Relaxed structures: R-3c RhF3(01-12) on I-42d CuBS2(101)

2 cells of RhF3(01-12) on 2 of CuBS2(101), with [2-1-10] along [010]; the film is strained by +2.8% and −3.0% in the plane and +0.2% along its normal. The learned potential PET-MAD placed the film on the substrate, for up to three pairs of terminations. DFT then relaxed up to 6 Å on each side of the interface, with the rest of the substrate held and the rest of the film rigid, and the same atoms of each slab alone.

The interface (20 B, 20 Cu, 84 F, 28 Rh and 40 S atoms), relaxed in r2SCAN+rVV10:
192
Lattice="4.9743 0 0 0 10.2938 0 0 0 60.48" pbc="T T F"
S 1.211 3.147 7.055
S 3.699 8.294 7.055
S 3.466 1.064 7.684
S 0.979 6.211 7.684
B 0.268 4.503 7.871
B 2.755 9.65 7.871
B 2.464 2.561 8.36
B 4.951 7.708 8.36
S 3.653 4.152 8.702
S 1.166 9.299 8.702
Cu 4.912 0.728 9.43
Cu 2.424 5.875 9.43
S 1.515 2.241 10.017
S 4.003 7.388 10.017
Cu 0.007 3.855 10.511
Cu 2.494 9.002 10.511
S 3.728 0.425 11.324
S 1.241 5.572 11.324
B 2.484 1.873 11.643
B 4.971 7.02 11.643
S 3.468 3.468 12.179
S 0.981 8.615 12.179
B 2.487 5.055 12.723
B 0 10.202 12.723
S 1.244 1.368 13.037
S 3.731 6.515 13.037
Cu 0 3.083 13.812
Cu 2.487 8.229 13.812
S 1.507 4.67 14.356
S 3.994 9.817 14.356
Cu 2.487 1.11 14.9
Cu 0 6.257 14.9
S 3.731 2.824 15.675
S 1.244 7.971 15.675
B 2.487 4.284 15.989
B 0 9.431 15.989
S 0.981 0.725 16.534
S 3.468 5.872 16.534
B 0 2.312 17.078
B 2.487 7.459 17.078
S 1.244 3.772 17.392
S 3.731 8.919 17.392
Cu 2.487 0.339 18.167
Cu 0 5.486 18.167
S 3.994 1.927 18.711
S 1.507 7.073 18.711
Cu 2.487 3.514 19.255
Cu 0 8.661 19.255
S 1.244 0.081 20.03
S 3.731 5.228 20.03
B 0 1.541 20.344
B 2.487 6.688 20.344
S 0.981 3.128 20.889
S 3.468 8.275 20.889
B 0 4.716 21.433
B 2.487 9.863 21.433
S 3.731 1.029 21.747
S 1.244 6.176 21.747
Cu 2.487 2.743 22.522
Cu 0 7.89 22.522
S 3.986 4.35 23.053
S 1.51 9.462 23.081
Cu 4.915 0.709 23.634
Cu 2.47 5.923 23.635
S 1.197 2.46 24.278
S 3.75 7.606 24.44
B 0.005 3.919 24.66
B 2.489 9.072 24.725
S 3.423 0.368 25.292
S 1.012 5.484 25.293
B 2.331 1.964 25.708
B 0.035 7.101 25.885
S 3.706 3.39 26.007
S 1.222 8.583 26.147
Cu 2.681 5.296 26.78
Cu 4.959 0.075 26.925
S 1.576 1.576 27.394
Cu 2.692 7.824 27.519
S 4.382 6.554 27.674
Cu 4.757 2.647 27.936
F 3.537 9.618 28.408
F 3.593 4.003 28.644
F 1.168 5.032 29.545
F 1.918 7.711 29.513
F 1.082 10.263 29.656
F 2.052 2.448 29.965
Rh 0.231 6.756 30.046
Rh 2.773 9.393 30.236
Rh 0.278 1.684 30.256
Rh 2.775 4.183 30.399
F 4.427 8.45 30.719
F 3.549 5.951 30.752
F 3.606 0.745 30.856
F 4.444 3.339 31.015
F 0.952 6.62 31.983
F 1.92 9.144 32.019
F 1.046 1.389 32.127
F 1.84 4.139 32.128
F 4.323 4.712 33.223
F 3.514 7.273 33.209
F 4.351 9.834 33.231
F 3.517 2.124 33.251
Rh 0.195 6.388 33.82
Rh 2.69 8.951 33.839
Rh 0.201 1.224 33.86
Rh 2.684 3.813 33.868
F 1.855 0.341 34.46
F 1.031 2.913 34.466
F 1.855 5.488 34.46
F 1.031 8.06 34.466
F 4.338 1.017 35.63
F 3.521 3.593 35.63
F 4.338 6.164 35.63
F 3.521 8.74 35.63
F 1.851 1.698 36.792
F 1.029 4.269 36.796
F 1.851 6.845 36.792
F 1.029 9.416 36.796
Rh 0.199 0.8 37.415
Rh 2.685 3.373 37.415
Rh 0.199 5.947 37.415
Rh 2.685 8.52 37.415
F 4.342 2.478 38.03
F 3.518 5.05 38.036
F 4.342 7.625 38.03
F 3.518 10.197 38.036
F 1.034 0.583 39.201
F 1.851 3.154 39.2
F 1.034 5.73 39.201
F 1.851 8.301 39.2
F 3.516 1.259 40.366
F 4.338 3.835 40.362
F 3.516 6.406 40.366
F 4.338 8.982 40.362
Rh 0.198 0.363 40.985
Rh 2.686 2.937 40.985
Rh 0.198 5.51 40.985
Rh 2.686 8.084 40.985
F 1.031 2.04 41.606
F 1.855 4.615 41.6
F 1.031 7.187 41.606
F 1.855 9.762 41.6
F 4.338 0.144 42.77
F 3.521 2.72 42.771
F 4.338 5.291 42.77
F 3.521 7.867 42.771
F 1.851 0.825 43.932
F 1.029 3.396 43.936
F 1.851 5.972 43.932
F 1.029 8.543 43.936
Rh 2.685 2.5 44.555
Rh 0.199 5.074 44.555
Rh 2.685 7.647 44.555
Rh 0.199 10.221 44.555
F 4.342 1.605 45.171
F 3.518 4.177 45.176
F 4.342 6.752 45.171
F 3.518 9.324 45.176
F 1.851 2.281 46.34
F 1.034 4.857 46.341
F 1.851 7.428 46.34
F 1.034 10.004 46.341
F 3.516 0.387 47.506
F 4.338 2.962 47.502
F 3.516 5.533 47.506
F 4.338 8.109 47.502
Rh 2.689 2.067 48.123
Rh 0.202 4.64 48.128
Rh 2.689 7.214 48.123
Rh 0.202 9.787 48.128
F 1.036 1.175 48.738
F 1.858 3.746 48.737
F 1.036 6.321 48.738
F 1.858 8.893 48.737
F 3.484 1.853 49.909
F 4.319 4.426 49.907
F 3.484 7 49.909
F 4.319 9.573 49.907
F 0.939 2.529 51.098
F 1.767 5.093 51.105
F 0.939 7.675 51.098
F 1.767 10.24 51.105
Rh 2.581 1.629 51.714
Rh 0.09 4.214 51.715
Rh 2.581 6.776 51.714
Rh 0.09 9.361 51.715
F 4.2 0.716 52.366
F 3.436 3.291 52.379
F 4.2 5.863 52.366
F 3.436 8.437 52.379
F 1.788 1.379 53.397
F 1.788 6.526 53.397

The strained slab of R-3c RhF3(01-12) alone (84 F and 28 Rh atoms), relaxed in r2SCAN+rVV10:
112
Lattice="4.9743 0 0 0 10.2938 0 0 0 38.4" pbc="T T F"
F 3.62 4.499 6.812
F 3.62 9.646 6.812
F 1.186 0.018 7.837
F 1.939 2.582 7.834
F 1.186 5.165 7.837
F 1.939 7.728 7.834
Rh 0.322 1.656 8.501
Rh 2.803 4.239 8.488
Rh 0.322 6.803 8.501
Rh 2.803 9.386 8.488
F 3.626 0.773 9.105
F 4.441 3.329 9.122
F 3.626 5.92 9.105
F 4.441 8.476 9.122
F 1.073 1.446 10.282
F 1.888 4.015 10.292
F 1.073 6.593 10.282
F 1.888 9.162 10.292
F 3.529 2.115 11.456
F 4.357 4.692 11.455
F 3.529 7.262 11.456
F 4.357 9.839 11.455
Rh 0.212 1.228 12.062
Rh 2.7 3.8 12.066
Rh 0.212 6.375 12.062
Rh 2.7 8.947 12.066
F 1.873 0.335 12.678
F 1.05 2.907 12.683
F 1.873 5.482 12.678
F 1.05 8.054 12.683
F 4.357 1.012 13.847
F 3.539 3.587 13.848
F 4.357 6.159 13.847
F 3.539 8.734 13.848
F 1.869 1.692 15.009
F 1.047 4.263 15.013
F 1.869 6.839 15.009
F 1.047 9.41 15.013
Rh 0.217 0.794 15.633
Rh 2.703 3.367 15.632
Rh 0.217 5.941 15.633
Rh 2.703 8.514 15.632
F 4.36 2.472 16.248
F 4.36 7.619 16.248
F 3.537 5.044 16.253
F 3.537 10.191 16.253
F 1.052 0.578 17.418
F 1.87 3.149 17.418
F 1.052 5.724 17.418
F 1.87 8.296 17.418
F 3.534 1.254 18.584
F 4.357 3.829 18.58
F 3.534 6.401 18.584
F 4.357 8.976 18.58
Rh 0.216 0.358 19.203
Rh 2.704 2.931 19.203
Rh 0.216 5.505 19.203
Rh 2.704 8.078 19.203
F 1.05 2.034 19.824
F 1.873 4.609 19.818
F 1.05 7.181 19.824
F 1.873 9.756 19.818
F 4.357 0.139 20.988
F 3.539 2.715 20.988
F 4.357 5.286 20.988
F 3.539 7.862 20.988
F 1.869 0.819 22.15
F 1.869 5.966 22.15
F 1.047 3.391 22.154
F 1.047 8.537 22.154
Rh 2.703 2.495 22.773
Rh 0.217 5.068 22.773
Rh 2.703 7.641 22.773
Rh 0.217 10.215 22.773
F 4.36 1.599 23.388
F 3.537 4.171 23.394
F 4.36 6.746 23.388
F 3.537 9.318 23.394
F 1.87 2.276 24.558
F 1.052 4.852 24.558
F 1.87 7.423 24.558
F 1.052 9.998 24.558
F 3.534 0.381 25.724
F 4.357 2.956 25.72
F 3.534 5.528 25.724
F 4.357 8.103 25.72
Rh 2.707 2.061 26.34
Rh 0.22 4.634 26.346
Rh 2.707 7.208 26.34
Rh 0.22 9.781 26.346
F 1.054 1.169 26.955
F 1.876 3.74 26.955
F 1.054 6.316 26.955
F 1.876 8.887 26.955
F 3.502 1.847 28.127
F 4.338 4.421 28.125
F 3.502 6.994 28.127
F 4.338 9.568 28.125
F 0.957 2.523 29.316
F 1.785 5.087 29.323
F 0.957 7.67 29.316
F 1.785 10.234 29.323
Rh 2.599 1.623 29.931
Rh 0.108 4.208 29.933
Rh 2.599 6.77 29.931
Rh 0.108 9.355 29.933
F 4.218 0.711 30.584
F 3.454 3.285 30.597
F 4.218 5.857 30.584
F 3.454 8.432 30.597
F 1.807 1.373 31.615
F 1.807 6.52 31.615

The interface (20 B, 20 Cu, 84 F, 28 Rh and 40 S atoms), relaxed in r2SCAN+rVV10:
192
Lattice="4.9743 0 0 0 10.2938 0 0 0 60.48" pbc="T T F"
S 4.327 5.088 7.002
S 1.839 10.235 7.002
Cu 2.574 3.954 7.152
Cu 0.087 9.101 7.152
Cu 0.241 1.209 7.973
Cu 2.728 6.356 7.973
S 1.191 3.138 8.522
S 3.678 8.284 8.522
B 4.929 4.648 8.768
B 2.442 9.795 8.768
S 3.47 1.075 9.339
S 0.982 6.222 9.339
B 2.497 2.661 9.9
B 0.01 7.808 9.9
S 3.721 4.126 10.21
S 1.234 9.273 10.21
Cu 4.962 0.695 10.982
Cu 2.475 5.842 10.982
S 1.515 2.265 11.526
S 4.002 7.412 11.526
Cu 0 3.853 12.07
Cu 2.487 9 12.07
S 3.731 0.42 12.844
S 1.244 5.567 12.844
B 2.487 1.881 13.158
B 0 7.027 13.158
S 3.468 3.468 13.703
S 0.981 8.615 13.703
B 2.487 5.055 14.247
B 0 10.202 14.247
S 1.244 1.368 14.561
S 3.731 6.515 14.561
Cu 0 3.083 15.336
Cu 2.487 8.229 15.336
S 1.507 4.67 15.88
S 3.994 9.817 15.88
Cu 2.487 1.11 16.424
Cu 0 6.257 16.424
S 3.731 2.824 17.199
S 1.244 7.971 17.199
B 2.487 4.284 17.513
B 0 9.431 17.513
S 0.981 0.725 18.058
S 3.468 5.872 18.058
B 0 2.312 18.602
B 2.487 7.459 18.602
S 1.244 3.772 18.916
S 3.731 8.919 18.916
Cu 2.487 0.339 19.691
Cu 0 5.486 19.691
S 3.994 1.927 20.235
S 1.507 7.073 20.235
Cu 2.487 3.514 20.779
Cu 0 8.661 20.779
S 1.244 0.081 21.554
S 3.731 5.228 21.554
B 0 1.541 21.868
B 2.487 6.688 21.868
S 0.981 3.128 22.413
S 3.468 8.275 22.413
B 0.006 4.735 22.94
B 2.472 9.853 22.987
S 3.725 1.017 23.282
S 1.249 6.188 23.277
Cu 2.502 2.75 24.073
Cu 4.942 7.888 24.066
S 4.014 4.38 24.536
S 1.486 9.446 24.638
Cu 4.913 0.699 25.178
Cu 2.496 5.936 25.161
S 1.156 2.436 25.835
S 3.718 7.657 25.944
B 0.024 4.041 26.179
B 2.464 9.139 26.342
B 2.752 2.09 26.636
S 1.079 5.505 26.839
S 3.446 0.389 26.868
B 0.068 7.1 27.276
S 3.683 3.481 27.39
S 1.087 8.722 27.735
F 4.314 6.749 28.433
F 0.17 1.388 28.741
F 3.37 9.567 29.627
F 2.529 1.91 29.735
F 2.335 6.905 29.765
F 3.26 4.461 29.863
Rh 1.64 8.695 30.126
Rh 4.179 0.981 30.342
Rh 1.586 3.538 30.375
Rh 4.045 6.166 30.397
F 0.878 0.085 30.831
F 4.933 7.873 30.84
F 4.927 2.646 31.022
F 0.731 5.244 30.968
F 2.342 8.46 32.05
F 3.254 0.688 32.114
F 2.437 3.324 32.156
F 3.267 5.872 32.152
F 0.769 1.402 33.289
F 4.918 3.978 33.311
F 0.757 6.56 33.278
F 4.906 9.126 33.272
Rh 4.08 0.51 33.896
Rh 1.599 3.084 33.911
Rh 4.093 5.663 33.92
Rh 1.591 8.245 33.879
F 3.255 2.196 34.514
F 2.432 4.769 34.52
F 3.255 7.343 34.514
F 2.432 9.915 34.52
F 4.921 0.302 35.684
F 0.765 2.873 35.684
F 4.921 5.449 35.684
F 0.765 8.02 35.684
F 2.429 0.978 36.85
F 3.252 3.553 36.846
F 2.429 6.125 36.85
F 3.252 8.7 36.846
Rh 4.085 0.082 37.469
Rh 1.599 2.655 37.469
Rh 4.085 5.229 37.469
Rh 1.599 7.802 37.469
F 4.919 1.759 38.09
F 0.768 4.333 38.084
F 4.919 6.906 38.09
F 0.768 9.48 38.084
F 2.434 2.439 39.254
F 3.252 5.01 39.254
F 2.434 7.586 39.254
F 3.252 10.157 39.254
F 0.764 0.543 40.416
F 4.916 3.115 40.42
F 0.764 5.69 40.416
F 4.916 8.262 40.42
Rh 1.598 2.219 41.039
Rh 4.087 4.792 41.039
Rh 1.598 7.366 41.039
Rh 4.087 9.939 41.039
F 3.255 1.323 41.654
F 2.432 3.896 41.66
F 3.255 6.47 41.654
F 2.432 9.043 41.66
F 0.765 2 42.824
F 4.921 4.576 42.825
F 0.765 7.147 42.824
F 4.921 9.723 42.825
F 2.429 0.105 43.99
F 3.252 2.68 43.986
F 2.429 5.252 43.99
F 3.252 7.827 43.986
Rh 1.599 1.782 44.609
Rh 4.085 4.356 44.609
Rh 1.599 6.929 44.609
Rh 4.085 9.503 44.609
F 4.919 0.886 45.23
F 0.768 3.46 45.224
F 4.919 6.033 45.23
F 0.768 8.607 45.224
F 2.434 1.566 46.395
F 3.252 4.137 46.394
F 2.434 6.713 46.395
F 3.252 9.284 46.394
F 4.916 2.242 47.56
F 0.764 4.817 47.556
F 4.916 7.389 47.56
F 0.764 9.964 47.556
Rh 1.602 1.348 48.182
Rh 4.09 3.922 48.177
Rh 1.602 6.495 48.182
Rh 4.09 9.069 48.177
F 3.259 0.455 48.791
F 2.436 3.03 48.792
F 3.259 5.602 48.791
F 2.436 8.177 48.792
F 0.746 1.135 49.961
F 4.884 3.708 49.963
F 0.746 6.282 49.961
F 4.884 8.855 49.963
F 3.167 1.802 51.159
F 2.339 4.384 51.152
F 3.167 6.948 51.159
F 2.339 9.531 51.152
Rh 1.49 0.923 51.769
Rh 3.982 3.485 51.767
Rh 1.49 6.069 51.769
Rh 3.982 8.632 51.767
F 4.837 -0.001 52.433
F 0.626 2.572 52.42
F 4.837 5.146 52.433
F 0.626 7.719 52.42
F 3.189 3.235 53.451
F 3.189 8.381 53.451
